Relaxed structures: In0.4375Ga0.5625As0.3125P0.6875/In0.4375Ga0.5625P on GaAs(001)

Each layer is strained to the substrate's lattice, and an alloy is one quasirandom cell.

A superlattice of the two layers (As6Ga29In19P42), relaxed in r2SCAN:
96
Lattice="7.9917 0 0 0 7.9917 0 0 0 34.0456" pbc="T T T"
Ga 0.052 4.025 0.658
Ga 3.95 4.015 0.726
In 0.012 7.958 0.752
Ga 3.988 7.952 0.822
As 6.014 4.093 2.034
P 1.985 3.992 2.084
P 2.077 0.005 2.246
P 5.917 7.889 2.186
Ga 2.006 2.053 3.526
Ga 2.007 5.943 3.497
In 5.995 2.006 3.576
Ga 5.987 5.984 3.551
P 0.012 5.918 4.841
P 3.987 5.901 4.85
P 0.122 2.079 4.974
P 3.881 2.093 4.967
Ga 0.002 4.044 6.309
Ga 4.001 4.034 6.3
In 0.051 7.946 6.383
In 3.952 7.956 6.359
P 5.982 4.018 7.617
As 2.019 4.115 7.754
P 5.989 7.99 7.84
P 2.011 7.877 7.967
In 2.015 2.015 9.308
In 5.973 2.074 9.265
In 5.937 5.938 9.306
Ga 2.056 5.986 9.349
As 0.1 5.893 10.783
P 3.893 5.98 10.847
As 7.983 2.106 10.903
As 4 1.996 10.962
Ga 3.919 4.066 12.267
Ga 3.958 7.905 12.29
Ga 0.093 4.038 12.353
In 0.022 7.956 12.354
As 5.967 4.11 13.615
P 2.046 4.008 13.747
P 5.86 7.872 13.684
P 2.121 7.984 13.794
Ga 2.074 2.004 15.114
In 5.92 1.973 15.1
Ga 2.055 5.992 15.117
Ga 5.931 6.018 15.117
P 7.98 6.006 16.324
P 0.098 1.988 16.406
P 4.004 5.992 16.544
P 3.901 1.997 16.646
Ga 3.988 4.026 17.92
In 7.982 4.025 17.889
In 0.004 7.963 17.912
Ga 3.983 7.958 17.95
P 5.885 3.992 19.343
P 2.091 4.1 19.308
P 5.901 0.006 19.375
P 2.083 7.889 19.355
In 2.038 2.019 20.748
Ga 5.935 2.017 20.71
Ga 2.045 5.973 20.727
Ga 5.944 5.978 20.686
P 7.978 5.907 21.969
P 7.866 2.096 22.082
P 4.009 5.991 22.096
P 4.11 1.996 22.211
Ga 7.943 4.039 23.446
Ga 4.029 4.03 23.467
Ga 4.038 7.953 23.474
In 7.951 7.961 23.469
P 2.001 4 24.723
P 2.109 0.002 24.815
P 5.974 4.104 24.847
P 5.883 7.887 24.939
In 2.066 2.024 26.324
In 5.942 2.022 26.325
In 2.054 5.971 26.322
Ga 5.94 5.974 26.32
P 7.881 5.985 27.647
P 0.005 2.001 27.765
P 4.111 5.973 27.849
P 4.009 2.007 27.97
Ga 4.041 4.025 29.248
In 7.947 4.032 29.245
Ga 4.046 7.951 29.241
In 7.945 7.951 29.226
P 2.108 4.102 30.591
P 2.096 7.875 30.582
P 5.881 3.994 30.74
P 5.899 7.987 30.747
In 2.054 1.989 31.995
Ga 2.057 5.99 31.998
Ga 5.931 2.004 32.083
Ga 5.937 5.982 32.072
P 0.033 5.92 33.275
P 7.917 2.07 33.376
P 3.962 6.006 33.446
P 4.063 1.968 33.547
